Relaxed crystal structures

Y2SnSe (I41/amd), relaxed in r2SCAN:
{"group": "I4_1/amd", "origin": 2, "cell": {"a": 6.03, "c": 12.03}, "sites": [["Y", "8e", 0, 0.25, 0.1281], ["Sn", "4a", 0, 0.75, 0.125], ["Se", "4b", 0, 0.25, 0.375]]}

RbSn3As3 (Pnma), relaxed in r2SCAN:
{"group": "Pnma", "cell": {"a": 10.614, "b": 4.125, "c": 20.103}, "sites": [["Rb", "4c", 0.222, 0.25, 0.0432], ["Sn", "4c", 0.006, 0.25, 0.6246], ["Sn", "4c", 0.3301, 0.25, 0.3453], ["Sn", "4c", 0.3907, 0.25, 0.742], ["As", "4c", 0.0196, 0.25, 0.8727], ["As", "4c", 0.1356, 0.25, 0.424], ["As", "4c", 0.2666, 0.25, 0.2189]]}
